Relaxed surfaces of Sc15C19 (P4/mnc)

Miller indices refer to the conventional cell with roughly a = 7.5 Å, c = 14.6 Å. A slab's termination, or an adsorbate's site, needn't be the most stable one. Unless it was free, the lattice is the bulk crystal's, which may come from another functional.

A (100) slab with O added as an adsorbate (76 C, 1 O and 60 Sc atoms), relaxed in RPBE with the first 68 atoms held:
137
Lattice="7.6078 0 0 0 14.7594 0 0 0 30.911" pbc="T T F"
C 6.622 0 6.312
Sc 6.72 2.104 6.334
Sc 6.72 12.655 6.334
C 4.548 2.454 6.969
C 4.548 12.306 6.969
Sc 4.572 0 7.132
C 4.917 3.715 7.291
C 4.917 11.044 7.291
Sc 2.319 2.144 7.747
Sc 2.319 12.616 7.747
C 2.411 0 7.837
C 5.402 4.85 7.781
C 5.402 9.909 7.781
Sc 5.537 7.38 7.957
C 0.085 2.427 8.319
C 0.085 12.332 8.319
Sc 0.075 0 8.41
Sc 7.555 4.956 8.639
C 7.563 7.38 8.614
Sc 7.555 9.804 8.639
Sc 5.476 2.198 9.192
Sc 5.476 12.561 9.192
C 5.343 0 9.286
C 2.209 4.974 9.316
C 2.209 9.785 9.316
Sc 2.118 7.38 9.397
C 2.603 3.751 9.647
C 2.603 11.008 9.647
C 3.104 2.525 9.947
C 4.513 7.38 9.887
C 3.104 12.234 9.947
Sc 3.119 0 10.052
Sc 4.503 5.222 10.127
Sc 4.503 9.537 10.127
Sc 0.776 2.148 10.602
Sc 0.776 12.612 10.602
C 0.804 0 10.753
C 6.857 4.935 10.85
C 6.857 9.825 10.85
Sc 6.881 7.38 10.875
C 6.455 3.679 11.145
C 6.455 11.08 11.145
Sc 6.072 0 11.545
C 6.131 2.43 11.516
C 1.499 7.38 11.545
C 6.131 12.33 11.516
Sc 1.638 5.215 11.632
Sc 1.638 9.545 11.632
C 3.801 0 12.288
Sc 3.807 2.457 12.275
C 3.804 5.024 12.318
C 3.804 9.735 12.318
Sc 3.807 12.303 12.275
Sc 3.786 7.38 12.356
Sc 1.55 0 12.969
C 1.493 2.478 12.981
C 1.493 12.281 12.981
Sc 5.948 5.228 13.069
C 6.092 7.38 13.091
Sc 5.948 9.531 13.069
C 1.151 3.685 13.469
C 1.151 11.074 13.469
C 6.832 0 13.794
Sc 6.867 2.152 13.91
C 0.727 4.903 13.851
Sc 0.703 7.38 13.92
C 0.727 9.856 13.851
Sc 6.867 12.608 13.91
Sc 4.509 0.004 14.497
Sc 3.061 5.227 14.502
Sc 3.061 9.531 14.504
C 4.533 2.46 14.557
C 3.012 7.383 14.613
C 4.533 12.287 14.557
C 4.957 3.68 14.93
C 4.955 11.071 14.943
C 2.292 -0.001 15.326
Sc 2.143 2.153 15.35
C 5.304 4.893 15.392
Sc 5.362 7.383 15.438
C 5.299 9.867 15.429
Sc 2.146 12.612 15.354
Sc 7.601 0.003 16.07
C 7.607 2.356 16.091
Sc 0.006 4.86 16.136
C 7.595 7.399 16.116
C 0.002 12.407 16.094
Sc 7.607 9.82 16.154
Sc 5.445 2.161 16.816
C 2.306 4.914 16.81
Sc 5.453 12.601 16.795
C 5.313 0.006 16.889
Sc 2.267 7.375 16.863
C 2.313 9.81 16.896
C 2.662 3.68 17.219
C 2.66 11.051 17.261
C 3.072 12.298 17.55
Sc 3.102 0.005 17.593
C 3.071 2.458 17.562
C 4.601 7.394 17.612
Sc 4.567 5.216 17.773
Sc 4.58 9.524 17.834
Sc 0.736 2.141 18.336
Sc 0.72 12.603 18.315
C 6.901 4.803 18.422
Sc 6.914 7.339 18.378
C 6.9 9.855 18.478
C 0.76 14.752 18.542
C 6.407 3.594 18.772
C 6.429 11.094 18.77
C 6.038 2.365 19.118
C 1.491 7.369 19.1
C 6.048 12.325 19.077
Sc 5.917 14.74 19.062
Sc 1.656 5.147 19.166
Sc 1.661 9.542 19.239
C 3.764 5.066 19.784
Sc 3.771 12.29 19.793
C 3.799 14.54 19.81
Sc 3.872 7.325 19.966
C 3.9 9.775 20.088
Sc 3.931 2.735 20.162
Sc 1.807 14.746 20.478
C 1.65 2.505 20.613
C 6.198 7.281 20.588
C 1.58 12.155 20.606
Sc 6.122 9.437 20.68
Sc 6.033 5.038 20.787
C 1.139 3.637 21.096
C 1.102 11.029 21.127
Sc 0.772 7.268 21.307
C 0.761 4.892 21.406
C 0.74 9.767 21.458
O 4.656 3.778 21.827
Sc 3.046 5.101 21.981
C 2.862 7.314 22.029
Sc 2.919 9.419 22.071

A (100) slab with O added as an adsorbate (76 C, 1 O and 60 Sc atoms), relaxed in RPBE with the first 68 atoms held:
137
Lattice="7.6078 0 0 0 14.7594 0 0 0 30.911" pbc="T T F"
C 6.622 0 6.312
Sc 6.72 2.104 6.334
Sc 6.72 12.655 6.334
C 4.548 2.454 6.969
C 4.548 12.306 6.969
Sc 4.572 0 7.132
C 4.917 3.715 7.291
C 4.917 11.044 7.291
Sc 2.319 2.144 7.747
Sc 2.319 12.616 7.747
C 2.411 0 7.837
C 5.402 4.85 7.781
C 5.402 9.909 7.781
Sc 5.537 7.38 7.957
C 0.085 2.427 8.319
C 0.085 12.332 8.319
Sc 0.075 0 8.41
Sc 7.555 4.956 8.639
C 7.563 7.38 8.614
Sc 7.555 9.804 8.639
Sc 5.476 2.198 9.192
Sc 5.476 12.561 9.192
C 5.343 0 9.286
C 2.209 4.974 9.316
C 2.209 9.785 9.316
Sc 2.118 7.38 9.397
C 2.603 3.751 9.647
C 2.603 11.008 9.647
C 3.104 2.525 9.947
C 4.513 7.38 9.887
C 3.104 12.234 9.947
Sc 3.119 0 10.052
Sc 4.503 5.222 10.127
Sc 4.503 9.537 10.127
Sc 0.776 2.148 10.602
Sc 0.776 12.612 10.602
C 0.804 0 10.753
C 6.857 4.935 10.85
C 6.857 9.825 10.85
Sc 6.881 7.38 10.875
C 6.455 3.679 11.145
C 6.455 11.08 11.145
Sc 6.072 0 11.545
C 6.131 2.43 11.516
C 1.499 7.38 11.545
C 6.131 12.33 11.516
Sc 1.638 5.215 11.632
Sc 1.638 9.545 11.632
C 3.801 0 12.288
Sc 3.807 2.457 12.275
C 3.804 5.024 12.318
C 3.804 9.735 12.318
Sc 3.807 12.303 12.275
Sc 3.786 7.38 12.356
Sc 1.55 0 12.969
C 1.493 2.478 12.981
C 1.493 12.281 12.981
Sc 5.948 5.228 13.069
C 6.092 7.38 13.091
Sc 5.948 9.531 13.069
C 1.151 3.685 13.469
C 1.151 11.074 13.469
C 6.832 0 13.794
Sc 6.867 2.152 13.91
C 0.727 4.903 13.851
Sc 0.703 7.38 13.92
C 0.727 9.856 13.851
Sc 6.867 12.608 13.91
Sc 4.51 0.006 14.497
Sc 3.065 5.226 14.502
Sc 3.062 9.529 14.507
C 4.529 2.473 14.555
C 3.015 7.378 14.62
C 4.53 12.282 14.554
C 4.96 3.69 14.933
C 4.954 11.068 14.944
C 2.285 0.002 15.313
Sc 2.145 2.153 15.341
Sc 2.138 12.61 15.346
C 5.308 4.899 15.404
C 5.297 9.863 15.43
Sc 5.364 7.38 15.452
Sc 7.593 0.005 16.067
C -0.001 2.37 16.083
Sc 0.005 4.842 16.15
C 7.598 7.431 16.124
C 7.605 12.417 16.088
Sc 0 9.812 16.156
Sc 5.449 2.175 16.8
C 2.322 4.928 16.839
Sc 5.445 12.605 16.785
C 5.3 0.011 16.858
Sc 2.272 7.375 16.876
C 2.322 9.819 16.898
C 2.658 3.696 17.233
C 2.658 11.064 17.264
C 3.057 12.316 17.548
Sc 3.077 0.003 17.552
C 3.066 2.454 17.556
C 4.606 7.385 17.64
Sc 4.591 5.213 17.842
Sc 4.586 9.529 17.838
Sc 0.694 2.166 18.321
Sc 0.7 12.606 18.3
C 6.923 4.76 18.405
Sc 6.925 7.341 18.401
C 0.713 0.001 18.515
C 6.908 9.907 18.47
C 6.389 3.592 18.807
C 6.41 11.132 18.773
Sc 5.912 0.002 19.033
C 6.009 2.358 19.14
C 1.506 7.355 19.109
C 6.02 12.36 19.084
Sc 1.691 5.138 19.237
Sc 1.667 9.549 19.242
Sc 3.754 2.491 19.788
Sc 3.749 12.335 19.774
C 3.753 14.696 19.769
C 3.823 4.967 19.894
Sc 3.892 7.349 19.995
C 3.885 9.832 20.062
Sc 1.742 0.009 20.462
C 1.624 2.52 20.587
C 6.211 7.375 20.581
C 1.589 12.233 20.617
Sc 6.123 9.499 20.681
Sc 5.989 5.09 20.98
C 1.137 3.655 21.117
C 1.102 11.098 21.111
Sc 0.772 7.303 21.32
C 0.776 4.902 21.429
C 0.732 9.839 21.437
C 2.846 7.435 22.005
Sc 3.128 5.197 22.099
Sc 2.91 9.516 22.056
O 4.932 4.659 22.537

A (100) slab (76 C and 60 Sc atoms), relaxed in RPBE with the first 68 atoms held:
136
Lattice="7.6078 0 0 0 14.7594 0 0 0 30.911" pbc="T T F"
C 6.622 0 6.312
Sc 6.72 2.104 6.334
Sc 6.72 12.655 6.334
C 4.548 2.454 6.969
C 4.548 12.306 6.969
Sc 4.572 0 7.132
C 4.917 3.715 7.291
C 4.917 11.044 7.291
Sc 2.319 2.144 7.747
Sc 2.319 12.616 7.747
C 2.411 0 7.837
C 5.402 4.85 7.781
C 5.402 9.909 7.781
Sc 5.537 7.38 7.957
C 0.085 2.427 8.319
C 0.085 12.332 8.319
Sc 0.075 0 8.41
Sc 7.555 4.956 8.639
C 7.563 7.38 8.614
Sc 7.555 9.804 8.639
Sc 5.476 2.198 9.192
Sc 5.476 12.561 9.192
C 5.343 0 9.286
C 2.209 4.974 9.316
C 2.209 9.785 9.316
Sc 2.118 7.38 9.397
C 2.603 3.751 9.647
C 2.603 11.008 9.647
C 3.104 2.525 9.947
C 4.513 7.38 9.887
C 3.104 12.234 9.947
Sc 3.119 0 10.052
Sc 4.503 5.222 10.127
Sc 4.503 9.537 10.127
Sc 0.776 2.148 10.602
Sc 0.776 12.612 10.602
C 0.804 0 10.753
C 6.857 4.935 10.85
C 6.857 9.825 10.85
Sc 6.881 7.38 10.875
C 6.455 3.679 11.145
C 6.455 11.08 11.145
Sc 6.072 0 11.545
C 6.131 2.43 11.516
C 1.499 7.38 11.545
C 6.131 12.33 11.516
Sc 1.638 5.215 11.632
Sc 1.638 9.545 11.632
C 3.801 0 12.288
Sc 3.807 2.457 12.275
C 3.804 5.024 12.318
C 3.804 9.735 12.318
Sc 3.807 12.303 12.275
Sc 3.786 7.38 12.356
Sc 1.55 0 12.969
C 1.493 2.478 12.981
C 1.493 12.281 12.981
Sc 5.948 5.228 13.069
C 6.092 7.38 13.091
Sc 5.948 9.531 13.069
C 1.151 3.685 13.469
C 1.151 11.074 13.469
C 6.832 0 13.794
Sc 6.867 2.152 13.91
C 0.727 4.903 13.851
Sc 0.703 7.38 13.92
C 0.727 9.856 13.851
Sc 6.867 12.608 13.91
Sc 4.507 0 14.491
Sc 3.063 5.228 14.501
Sc 3.063 9.531 14.501
C 4.531 2.477 14.56
C 3.028 7.38 14.617
C 4.531 12.282 14.56
C 4.955 3.695 14.943
C 4.955 11.064 14.943
C 2.287 0 15.318
Sc 2.145 2.151 15.342
Sc 2.144 12.607 15.342
C 5.297 4.902 15.431
Sc 5.354 7.38 15.442
C 5.297 9.857 15.431
Sc 7.59 0 16.054
C 0 2.355 16.093
Sc 0.003 4.922 16.137
C 7.605 7.381 16.123
Sc 0.002 9.835 16.137
C -0.001 12.404 16.093
Sc 5.442 2.165 16.779
Sc 5.441 12.595 16.779
C 5.302 0.001 16.864
C 2.327 4.95 16.894
Sc 2.268 7.38 16.865
C 2.328 9.81 16.896
C 2.649 3.7 17.266
C 2.651 11.06 17.266
Sc 3.077 -0.001 17.537
C 3.053 2.446 17.561
C 3.053 12.315 17.56
C 4.608 7.379 17.658
Sc 4.579 5.232 17.809
Sc 4.58 9.527 17.81
Sc 0.699 2.157 18.284
Sc 0.7 12.602 18.283
Sc 6.923 7.38 18.358
C 0.71 0 18.524
C 6.908 4.852 18.463
C 6.907 9.901 18.464
C 6.406 3.627 18.764
C 6.408 11.129 18.763
Sc 5.922 -0.001 19.014
C 6.013 2.403 19.096
C 1.54 7.379 19.124
C 6.014 12.352 19.094
Sc 1.671 5.182 19.219
Sc 1.673 9.578 19.219
Sc 3.752 2.424 19.774
Sc 3.753 12.34 19.773
C 3.761 14.751 19.796
Sc 3.878 7.378 20.002
C 3.887 4.949 20.091
C 3.889 9.803 20.093
Sc 1.734 -0.001 20.454
C 1.601 2.523 20.634
C 6.215 7.377 20.575
C 1.598 12.23 20.629
Sc 6.122 5.234 20.664
Sc 6.123 9.522 20.664
C 1.114 3.66 21.12
C 1.114 11.094 21.12
Sc 0.768 7.378 21.278
C 0.743 4.921 21.44
C 0.745 9.832 21.442
Sc 2.914 5.272 22.077
C 2.817 7.376 22.099
Sc 2.916 9.481 22.078
